Relaxed point defects in Sc6N3Al4 (P4/mmm)

Each is one defect in a periodic cell, named by the atoms that it adds and removes. Nearby atoms may have rearranged, and its site needn't be the most stable one. Unless it was free, the lattice is the bulk crystal's, which may come from another functional.

One Al vacancy (Al31N24Sc48, net moment 4.4 μB), relaxed in r2SCAN:
103
Lattice="6.3801 6.3801 0 -6.3801 6.3801 0 0 0 19.676" pbc="T T T"
Sc 0 0 0.011
N -1.595 1.595 0.007
N 1.595 1.595 0.007
Sc -3.19 3.19 0.012
Sc 0 3.191 0.011
Sc 3.19 3.19 0.012
N -4.785 4.785 0.007
N -1.595 4.785 0.007
N 1.595 4.785 0.007
N 4.785 4.785 0.007
Sc -3.189 6.38 0.011
Sc 0 6.38 0.012
Sc 3.189 6.38 0.011
N -1.595 7.975 0.007
N 1.595 7.975 0.007
Sc 0 9.569 0.011
N 0 0 2.23
Sc -1.593 1.593 2.212
Sc 1.593 1.593 2.212
N -3.19 3.19 2.225
N 0 3.186 2.224
N 3.19 3.19 2.225
Sc -4.787 4.787 2.212
Sc -1.596 4.784 2.218
Sc 1.596 4.784 2.218
Sc 4.787 4.787 2.212
N -3.194 6.38 2.224
N 0 6.38 2.219
N 3.194 6.38 2.224
Sc -1.596 7.976 2.218
Sc 1.596 7.976 2.218
N 0 9.574 2.224
Al 0 0 4.193
Al -3.19 3.19 4.18
Al 0 3.175 4.175
Al 3.19 3.19 4.18
Al -3.205 6.38 4.175
Al 0 6.38 4.161
Al 3.205 6.38 4.175
Al 0 9.585 4.175
Sc -1.595 4.785 5.996
Sc 1.595 4.785 5.996
Sc -1.595 7.975 5.996
Sc 1.595 7.975 5.996
Sc -1.562 1.562 6.079
Sc 1.562 1.562 6.079
Sc -4.818 4.818 6.079
Sc 4.818 4.818 6.079
Al -3.19 3.19 7.908
Al 3.19 3.19 7.908
Al 0 3.256 7.913
Al -3.124 6.38 7.913
Al 0 6.38 7.917
Al 3.124 6.38 7.913
Al 0 9.504 7.913
Sc -1.567 1.567 9.741
Sc 1.567 1.567 9.741
Sc -4.813 4.813 9.741
Sc 4.813 4.813 9.741
Sc -1.597 4.783 9.849
Sc 1.597 4.783 9.849
Sc -1.597 7.977 9.849
Sc 1.597 7.977 9.849
Al 0 0 11.675
Al -3.19 3.19 11.724
Al 0 3.159 11.724
Al 3.19 3.19 11.724
Al -3.221 6.38 11.724
Al 0 6.38 11.748
Al 3.221 6.38 11.724
Al 0 9.602 11.724
Sc -1.59 1.59 13.654
Sc 1.59 1.59 13.654
Sc -4.79 4.79 13.654
Sc -1.596 4.784 13.652
Sc 1.596 4.784 13.652
Sc 4.79 4.79 13.654
Sc -1.596 7.976 13.652
Sc 1.596 7.976 13.652
Al 0 0 15.52
Al -3.19 3.19 15.517
Al 0 3.19 15.518
Al 3.19 3.19 15.517
Al -3.191 6.38 15.518
Al 0 6.38 15.516
Al 3.191 6.38 15.518
Al 0 9.571 15.518
N 0 0 17.466
Sc -1.596 1.596 17.483
Sc 1.596 1.596 17.483
N -3.19 3.19 17.466
N 0 3.19 17.467
N 3.19 3.19 17.466
Sc -4.785 4.785 17.483
Sc -1.595 4.785 17.484
Sc 1.595 4.785 17.484
Sc 4.785 4.785 17.483
N -3.19 6.38 17.467
N 0 6.38 17.464
N 3.19 6.38 17.467
Sc -1.595 7.975 17.484
Sc 1.595 7.975 17.484
N 0 9.57 17.467
